Relaxed surfaces of CuPd3O4 (Cmmm)

Miller indices refer to the conventional cell with roughly a = 5.9 Å, b = 6.0 Å, c = 5.3 Å. A slab's termination, or an adsorbate's site, needn't be the most stable one. Unless it was free, the lattice is the bulk crystal's, which may come from another functional.

A (201) slab (4 Cu, 16 O and 12 Pd atoms), relaxed in r2SCAN+rVV10:
32
Lattice="6.0159 0 0 -3.008 6.0859 0 0 0 23.5017" pbc="T T F"
O 3.008 1.877 7.209
O 0 1.796 7.287
Pd 3.008 0.045 7.857
Cu 0 0.079 7.883
Pd 1.506 2.999 7.875
Pd 4.51 2.999 7.875
O 3.008 4.305 8.399
O 0 4.199 8.531
O 0 0.431 9.828
O 3.008 0.369 9.867
Cu 0 4.602 10.435
Pd 3.008 4.623 10.423
Pd 1.507 1.586 10.475
Pd 4.509 1.586 10.475
O 0 2.789 11.095
O 3.008 2.744 11.155
O 0 5.028 12.346
O 3.008 4.984 12.407
Pd 1.507 0.1 13.027
Pd 4.509 0.1 13.027
Pd 0 3.149 13.078
Cu 3.008 3.17 13.067
O 3.008 1.317 13.635
O 0 1.255 13.674
O 3.008 3.573 14.971
O 0 3.466 15.102
Cu 0 1.607 15.619
Pd 3.008 1.641 15.645
Pd -1.502 4.772 15.627
Pd 1.502 4.772 15.627
O 3.008 5.976 16.214
O 0 5.895 16.292

A (021) slab (4 Cu, 16 O and 12 Pd atoms), relaxed in r2SCAN+rVV10:
32
Lattice="5.9753 0 0 -2.9876 6.0959 0 0 0 23.41" pbc="T T F"
O -1.454 4.116 7.202
O 1.454 4.116 7.202
Cu 0 3.044 7.845
Pd 2.988 3.011 7.836
Pd -1.486 5.965 7.763
Pd 1.486 5.965 7.763
O 1.436 1.829 8.401
O 4.539 1.829 8.401
O -1.543 5.58 9.792
O 1.543 5.58 9.792
Pd 1.49 1.405 10.381
Pd 4.486 1.405 10.381
Cu 2.988 4.431 10.393
Pd 0 4.452 10.416
O -1.538 3.314 11.041
O 1.538 3.314 11.041
O 1.538 0.979 12.369
O 4.437 0.979 12.369
Pd 1.49 2.888 13.029
Pd 4.486 2.888 13.029
Pd 2.988 5.937 12.994
Cu 0 5.958 13.017
O -1.445 4.809 13.618
O 1.445 4.809 13.618
O 1.436 2.466 15.009
O 4.539 2.466 15.009
Cu 0 1.25 15.565
Pd 2.988 1.283 15.574
Pd -1.501 4.425 15.648
Pd 1.501 4.425 15.648
O 1.454 0.178 16.208
O 4.521 0.178 16.208

A (010) slab (8 Cu, 32 O and 24 Pd atoms), relaxed in r2SCAN+rVV10:
64
Lattice="5.9753 0 0 0 10.6043 0 0 0 26.3119" pbc="T T F"
O 1.585 4.058 7.211
O 4.391 4.058 7.211
O 1.585 6.547 7.211
O 4.391 6.547 7.211
Pd 0 5.302 7.318
Cu 2.988 5.302 7.303
Pd 1.56 2.695 8.584
Pd 4.415 2.695 8.584
Pd 1.56 7.909 8.584
Pd 4.415 7.909 8.584
Pd 2.988 0 10.132
O 1.446 1.302 10.11
O 4.529 1.302 10.11
O 1.446 9.302 10.11
O 4.529 9.302 10.11
Cu 0 0 10.161
O 1.439 4.021 10.213
O 4.537 4.021 10.213
Cu 0 5.302 10.25
Pd 2.988 5.302 10.232
O 1.439 6.584 10.213
O 4.537 6.584 10.213
Pd 1.495 2.64 11.646
Pd 4.48 2.64 11.646
Pd 1.495 7.964 11.646
Pd 4.48 7.964 11.646
Cu 2.988 0 13.144
Pd 0 0 13.154
O 1.542 1.298 13.154
O 4.433 1.298 13.154
O 1.542 4.004 13.158
O 4.433 4.004 13.158
Pd 0 5.302 13.158
Cu 2.988 5.302 13.168
O 1.542 6.601 13.158
O 4.433 6.601 13.158
O 1.542 9.306 13.154
O 4.433 9.306 13.154
Pd 1.495 2.662 14.666
Pd 4.48 2.662 14.666
Pd 1.495 7.943 14.666
Pd 4.48 7.943 14.666
Cu 0 0 16.062
Pd 2.988 0 16.079
O 1.439 1.282 16.099
O 4.537 1.282 16.099
O 1.439 9.323 16.099
O 4.537 9.323 16.099
O 1.446 4 16.202
O 4.529 4 16.202
Cu 0 5.302 16.151
Pd 2.988 5.302 16.18
O 1.446 6.604 16.202
O 4.529 6.604 16.202
Pd 1.56 2.607 17.728
Pd 4.415 2.607 17.728
Pd 1.56 7.997 17.728
Pd 4.415 7.997 17.728
Pd 0 0 18.994
Cu 2.988 0 19.009
O 1.584 1.244 19.101
O 4.391 1.244 19.101
O 1.584 9.36 19.101
O 4.391 9.36 19.101
